Relaxed point defects in TiAl2La2CaO9 (P3c1)

Each is one defect in a periodic cell, named by the atoms that it adds and removes. Nearby atoms may have rearranged, and its site needn't be the most stable one. Unless it was free, the lattice is the bulk crystal's, which may come from another functional.

One interstitial Ag atom (AgAl16Ca8La16O72Ti8, charge +1), loosely relaxed in r2SCAN:
121
Lattice="10.7796 0 0 5.3898 9.3354 0 0 0 13.1733" pbc="T T T"
Ti 8.076 4.595 0.012
Ag 2.538 0.438 0.212
O 6.743 3.612 0.945
O 14.744 8.349 0.913
O 12.107 3.771 1.006
O 9.467 8.218 0.964
Ca 8.074 1.531 1.131
O 10.558 1.531 1.08
O 5.017 1.558 1.088
O 9.481 3.998 1.15
O 7.812 6.146 1.122
Ca 10.728 6.172 1.133
Ca 5.388 6.259 1.106
O 13.147 6.27 1.06
O 4.102 4.113 1.213
O 12.158 8.763 1.169
O 6.578 8.457 1.261
Ca 2.846 2.241 1.664
Al 10.764 3.121 2.2
Al 5.462 3.157 2.217
Al 8.08 7.722 2.21
Al 13.468 7.806 2.17
O 4.06 6.86 3.119
La 5.373 -0.001 3.241
O 2.932 0.071 3.183
O 6.711 2.151 3.153
O 9.413 6.874 3.204
O 13.759 9.333 3.243
La 0.032 0.007 3.264
O 12.068 2.258 3.284
O 9.416 2.506 3.343
O 5.727 4.681 3.262
La 8.13 4.679 3.269
O 10.995 4.7 3.256
La 13.444 4.854 3.325
O 12.138 7.181 3.351
O 4.06 2.596 3.451
O 6.792 7.16 3.453
Al 8.093 1.559 4.292
Al 5.419 6.233 4.314
Al 10.778 6.248 4.317
Al 2.693 1.568 4.398
O 1.406 0.583 5.333
O 6.784 0.617 5.308
O 4.078 5.289 5.289
O 9.481 5.292 5.347
O 7.834 3.118 5.391
La 10.774 3.117 5.448
O 5.111 7.785 5.391
O 10.543 7.78 5.404
O 4.064 0.95 5.497
O 9.449 0.971 5.506
O 2.438 3.09 5.481
La 5.403 3.134 5.464
O 12.163 5.638 5.471
La 8.094 7.767 5.463
La 13.474 7.819 5.456
O 6.725 5.618 5.564
Ti 5.401 0.008 6.571
Ti 10.778 0.001 6.581
Ti 8.087 4.666 6.584
Ti 13.471 4.68 6.589
O 5.7 1.582 7.637
O 11.104 1.578 7.634
O 9.384 3.639 7.591
O 4.026 3.704 7.582
O 8.405 6.235 7.647
O 13.796 6.26 7.632
O 6.688 8.296 7.561
O 12.105 8.345 7.568
Ca 8.122 1.537 7.701
Ca 2.736 1.561 7.689
O 12.019 4.14 7.703
Ca 5.429 6.199 7.694
Ca 10.809 6.241 7.694
O 9.361 8.736 7.71
O 14.738 8.76 7.729
O 6.674 4.069 7.757
Al 10.797 3.101 8.747
Al 8.085 7.762 8.717
Al 5.399 3.098 8.761
Al 13.482 7.766 8.752
O 4.098 2.163 9.72
O 6.808 6.788 9.747
O 12.175 6.808 9.723
O 9.511 2.125 9.772
O 12.227 2.561 9.821
La 8.099 4.579 9.795
O 10.528 4.624 9.849
La 2.715 4.662 9.792
La 5.391 9.304 9.818
O 7.831 9.303 9.784
La 10.781 9.324 9.791
O 6.772 2.474 9.918
O 5.147 4.626 9.874
O 9.479 7.134 9.885
O 14.855 7.144 9.913
O 13.215 9.297 9.854
Al 2.689 1.561 10.779
Al 8.083 1.531 10.887
Al 5.392 6.198 10.876
Al 10.816 6.19 10.853
O 4.058 0.591 11.768
O 1.127 1 11.825
La 8.12 7.498 11.829
O 9.316 0.568 11.937
O 6.743 5.285 11.902
O 12.136 5.287 11.872
O 2.93 3.069 12.014
La 5.369 3.083 12.012
O 8.349 3.074 11.974
La 10.804 3.124 12.004
O 5.661 7.76 11.958
O 11.042 7.75 11.96
La 13.455 7.756 11.977
O 6.701 0.95 12.098
O 4.062 5.608 12.113
O 9.467 5.566 12.089
Ti 16.059 9.293 13.139
Ti 13.476 4.729 13.151
Ti 10.787 9.312 13.159

One interstitial Ag atom (AgAl16Ca8La16O72Ti8, charge +3), loosely relaxed in r2SCAN:
121
Lattice="10.7796 0 0 5.3898 9.3354 0 0 0 13.1733" pbc="T T T"
Ca 2.078 1.784 0.564
O 5.27 1.747 0.937
O 10.602 1.68 0.939
O 13.299 6.359 0.936
O 7.904 6.324 0.96
O 6.889 8.823 1.046
Ca 8.125 1.615 1.113
O 9.575 4.146 1.071
O 4.202 4.171 1.075
Ca 5.408 6.249 1.102
Ca 10.83 6.176 1.126
O 12.273 8.82 1.106
O 6.875 3.774 1.177
O 12.196 3.858 1.156
O 9.513 8.42 1.18
O 14.942 8.434 1.169
Ag 3.884 0.857 2.034
Al 10.742 3.128 2.193
Al 5.46 3.205 2.187
Al 8.031 7.684 2.18
Al 13.531 7.742 2.166
O 9.291 2.415 3.138
O 3.898 2.466 3.143
La 0.007 0.012 3.239
La 13.439 4.697 3.234
O 3.936 6.756 3.242
O 12.068 6.984 3.164
O 6.608 7.091 3.155
O 6.601 2.105 3.287
O 11.991 2.132 3.283
La 8.114 4.654 3.272
O 9.304 6.806 3.293
O 5.537 4.573 3.394
O 10.886 4.581 3.363
O 13.635 9.214 3.383
O 8.14 9.259 3.356
La 11.223 9.124 3.533
Al 8.139 1.571 4.333
Al 5.408 6.213 4.31
Al 10.781 6.164 4.339
Al 2.66 1.571 4.414
O 4.23 0.957 5.334
O 2.61 3.157 5.318
O 7.95 3.15 5.339
O 5.265 7.835 5.31
O 9.607 1.002 5.383
O 12.274 5.609 5.392
O 6.886 5.663 5.4
O 10.686 7.753 5.399
O 6.954 0.634 5.538
O 1.552 0.659 5.549
La 5.43 3.112 5.478
La 10.791 3.122 5.466
O 9.593 5.328 5.527
O 4.213 5.377 5.542
La 8.124 7.738 5.508
La 13.578 7.694 5.539
Ti 2.724 4.649 6.597
Ti 8.097 4.656 6.595
Ti 5.415 9.324 6.587
Ti 10.796 9.331 6.633
O 6.566 4.035 7.585
O 11.96 4 7.553
O 9.262 8.719 7.586
O 14.656 8.675 7.568
Ca 2.656 1.541 7.748
O 5.609 1.534 7.724
Ca 8.094 1.518 7.705
O 10.965 1.515 7.735
O 3.918 3.604 7.666
O 9.297 3.611 7.664
Ca 5.376 6.186 7.732
O 8.307 6.208 7.732
Ca 10.786 6.182 7.686
O 13.653 6.194 7.747
O 6.609 8.269 7.662
O 11.993 8.289 7.693
Al 10.774 3.115 8.745
Al 5.387 3.118 8.768
Al 8.08 7.782 8.777
Al 13.467 7.787 8.781
O 7.912 0.063 9.75
O 10.613 4.721 9.738
O 2.52 0.046 9.76
La 5.385 0.005 9.793
La 10.775 0.009 9.804
O 12.239 2.562 9.811
O 5.208 4.71 9.766
La 8.067 4.679 9.804
La 13.453 4.67 9.814
O 4.179 2.206 9.914
O 9.561 2.238 9.927
O 6.837 2.566 9.863
O 6.872 6.888 9.928
O 14.932 7.236 9.852
O 9.547 7.251 9.865
O 12.256 6.918 9.951
Al 2.683 1.558 10.834
Al 8.078 1.56 10.866
Al 5.39 6.219 10.871
Al 10.767 6.22 10.863
O 1.18 0.918 11.865
O 6.61 0.876 11.903
La 10.678 3.192 11.919
O 9.304 5.538 11.884
O 3.923 5.558 11.892
O 3.889 0.584 12.038
O 9.269 0.55 11.984
O 2.818 3.076 12.037
La 5.358 3.146 11.964
O 6.592 5.235 11.993
O 11.986 5.261 11.978
La 13.494 7.744 11.962
La 8.062 7.786 11.997
O 8.213 3.016 12.1
O 5.525 7.692 12.088
O 10.904 7.684 12.13
Ti 10.876 9.289 13.063
Ti 16.097 9.288 13.129
Ti 8.084 4.671 13.151
Ti 13.49 4.722 13.152

One interstitial Ag atom (AgAl16Ca8La16O72Ti8, charge -1), loosely relaxed in r2SCAN:
121
Lattice="10.7796 0 0 5.3898 9.3354 0 0 0 13.1733" pbc="T T T"
O 10.718 1.651 0.932
O 5.171 1.622 1.002
Ca 8.117 1.558 1.015
O 4.233 4.13 1.016
O 9.654 4.17 0.99
O 7.892 6.31 0.969
O 13.289 6.302 0.994
O 6.954 8.804 1.01
O 12.319 8.781 0.986
Ca 2.69 1.609 1.124
O 6.876 3.732 1.136
Ca 5.419 6.221 1.105
Ca 10.813 6.271 1.099
O 15.022 8.314 1.094
O 9.57 8.366 1.133
O 12.273 3.783 1.223
Al 10.781 3.124 2.15
Al 13.491 7.781 2.132
Al 5.381 3.111 2.156
Al 8.083 7.781 2.161
O 9.294 2.407 2.928
O 3.869 2.492 3.138
O 6.592 7.114 3.106
O 11.993 7.125 3.134
O 13.765 9.308 3.089
La 8.082 4.683 3.179
La 13.412 4.714 3.221
La 5.434 9.322 3.193
La 10.74 9.315 3.243
O 11.961 2.14 3.301
O 6.587 2.154 3.255
O 5.476 4.634 3.282
O 9.273 6.799 3.256
O 14.67 6.805 3.269
O 8.205 9.278 3.317
O 10.864 4.603 3.35
Al 8.162 1.509 4.025
Al 2.679 1.551 4.294
Al 5.399 6.245 4.267
Al 10.745 6.242 4.316
O 6.86 0.254 5.028
O 8.286 3.285 5.036
O 4.18 1.033 5.348
O 9.575 0.954 5.266
O 2.568 3.188 5.332
La 5.109 3.282 5.324
O 6.849 5.592 5.319
O 12.239 5.665 5.344
O 5.303 7.826 5.311
O 10.547 7.791 5.335
La 10.739 3.151 5.427
La 13.523 7.746 5.408
O 1.528 0.703 5.541
O 4.152 5.432 5.518
La 8.124 7.717 5.469
O 9.593 5.401 5.591
Ag 7.243 1.909 6.315
Ti 0.027 0.001 6.545
Ti 5.422 0.041 6.556
Ti 8.016 4.569 6.574
Ti 13.382 4.709 6.617
O 11.849 4.084 7.533
O 9.224 8.585 7.505
O 6.368 4.157 7.583
Ca 10.651 6.291 7.638
O 14.671 8.663 7.575
Ca 2.734 1.478 7.657
O 10.915 1.542 7.749
O 3.773 3.704 7.743
Ca 5.341 6.229 7.717
O 13.59 6.239 7.719
O 6.585 8.309 7.685
O 11.995 8.38 7.705
O 9.247 3.615 7.753
O 8.187 6.149 7.76
O 5.085 1.482 7.944
Ca 8.566 1.415 8.283
Al 8.1 7.769 8.739
Al 5.339 3.122 8.773
Al 10.813 3.163 8.79
Al 13.455 7.778 8.775
O 2.601 0.089 9.715
La 5.352 0.055 9.805
O 6.907 2.509 9.785
O 1.504 2.597 9.814
La 2.711 4.69 9.835
O 5.26 4.713 9.811
La 8.049 4.689 9.796
O 10.615 4.718 9.786
O 4.174 7.181 9.805
O 9.565 7.23 9.809
La 5.507 9.245 9.844
O 12.278 6.883 9.941
O 13.363 9.318 9.905
O 9.651 2.195 10.049
O 6.886 6.941 9.951
O 4.185 2.365 10.109
Al 2.696 1.578 10.895
Al 5.39 6.217 10.891
Al 10.774 6.234 10.866
Al 8.076 1.554 11.001
O 1.2 0.859 11.817
O 6.572 0.947 11.922
O 3.9 5.56 11.907
O 9.282 5.587 11.872
O 3.878 0.558 12.013
La 5.374 3.137 12.049
La 10.8 3.112 12.017
O 11.978 5.25 12.021
O 6.591 5.261 12.012
O 5.54 7.719 12.026
La 8.105 7.772 12.022
La 13.463 7.773 12.01
O 9.241 0.587 12.119
O 8.223 3.053 12.087
O 10.926 7.707 12.066
O 2.753 3.007 12.165
Ti 8.102 4.681 13.147
Ti 13.468 4.666 13.171
Ti 5.408 9.321 13.153
Ti 10.769 9.329 13.158

One interstitial Ag atom (AgAl16Ca8La16O72Ti8, charge +2, atomic moments summing to 0.9 μB), loosely relaxed in r2SCAN:
121
Lattice="10.7796 0 0 5.3898 9.3354 0 0 0 13.1733" pbc="T T T"
Ti 8.076 4.586 0.021
Ag 2.68 0.236 0.094
O 6.733 3.627 0.945
O 14.774 8.346 0.916
O 12.099 3.752 0.984
O 9.462 8.281 1.01
O 5.049 1.547 1.112
O 10.521 1.535 1.095
Ca 5.382 6.23 1.125
O 7.807 6.172 1.099
Ca 10.735 6.163 1.137
O 13.16 6.258 1.09
Ca 8.078 1.555 1.192
O 9.47 4.001 1.16
O 4.078 4.065 1.192
O 6.668 8.57 1.243
O 12.168 8.72 1.175
Ca 2.801 2.156 1.605
Al 5.436 3.14 2.213
Al 10.759 3.123 2.204
Al 8.083 7.72 2.236
Al 13.477 7.792 2.188
O 4.056 6.875 3.129
O 8.361 0.013 3.223
O 2.933 0.052 3.221
O 6.703 2.173 3.175
O 5.691 4.687 3.237
O 11.009 4.699 3.245
O 9.417 6.864 3.183
La 0.019 0.017 3.289
La 5.367 0.001 3.258
O 12.064 2.243 3.266
La 8.106 4.672 3.267
La 13.448 4.824 3.312
O 9.406 2.516 3.352
O 4.03 2.58 3.419
O 6.767 7.161 3.419
O 12.14 7.183 3.377
Al 8.087 1.558 4.304
Al 5.403 6.235 4.308
Al 10.772 6.244 4.317
Al 2.693 1.569 4.388
O 1.405 0.595 5.344
O 6.786 0.598 5.311
O 4.059 5.299 5.278
O 9.456 5.283 5.312
O 7.832 3.097 5.421
La 10.774 3.122 5.445
O 5.126 7.778 5.409
O 10.518 7.777 5.413
O 4.069 0.965 5.501
O 9.448 0.954 5.494
O 2.437 3.092 5.474
La 5.392 3.141 5.451
O 6.713 5.596 5.538
O 12.13 5.62 5.498
La 8.078 7.777 5.467
La 13.474 7.801 5.464
Ti 5.397 0.011 6.571
Ti 10.772 0.003 6.586
Ti 8.084 4.674 6.574
Ti 13.476 4.687 6.586
Ca 2.727 1.584 7.629
O 5.713 1.586 7.633
O 11.084 1.589 7.623
O 4.056 3.727 7.555
O 9.418 3.694 7.579
O 8.389 6.262 7.602
O 13.792 6.27 7.628
O 6.681 8.326 7.591
O 12.087 8.343 7.582
Ca 8.125 1.558 7.651
O 12.067 4.101 7.745
Ca 5.427 6.193 7.696
Ca 10.805 6.218 7.692
O 9.343 8.77 7.725
O 14.731 8.779 7.748
O 6.695 4.064 7.782
Al 10.788 3.089 8.748
Al 8.084 7.76 8.705
Al 5.385 3.095 8.758
Al 13.476 7.771 8.756
O 9.444 2.137 9.717
O 4.041 2.153 9.656
O 6.798 6.759 9.724
O 12.178 6.803 9.728
La 8.109 4.536 9.773
La 2.689 4.652 9.794
O 9.487 7.083 9.842
La 5.408 9.324 9.805
La 10.767 9.323 9.766
O 12.144 2.47 9.87
O 5.112 4.615 9.887
O 10.558 4.598 9.873
O 14.851 7.149 9.918
O 7.851 9.248 9.882
O 13.194 9.282 9.89
O 6.713 2.452 9.963
Al 2.695 1.584 10.775
Al 10.822 6.191 10.849
Al 8.083 1.534 10.877
Al 5.372 6.194 10.868
La 8.087 7.376 11.743
O 4.096 0.756 11.823
O 9.398 0.607 11.89
O 2.927 3.154 11.94
O 6.75 5.282 11.883
O 12.142 5.348 11.896
O 5.674 7.791 11.946
O 10.998 7.806 11.94
O 1.263 1.033 11.986
La 5.363 3.112 12.018
O 8.357 3.084 11.964
La 10.804 3.147 12.02
La 13.462 7.743 11.959
O 9.495 5.545 12.096
O 4.084 5.643 12.148
O 6.778 0.949 12.16
Ti 16.045 9.315 13.146
Ti 5.497 0.007 13.162
Ti 13.478 4.734 13.151
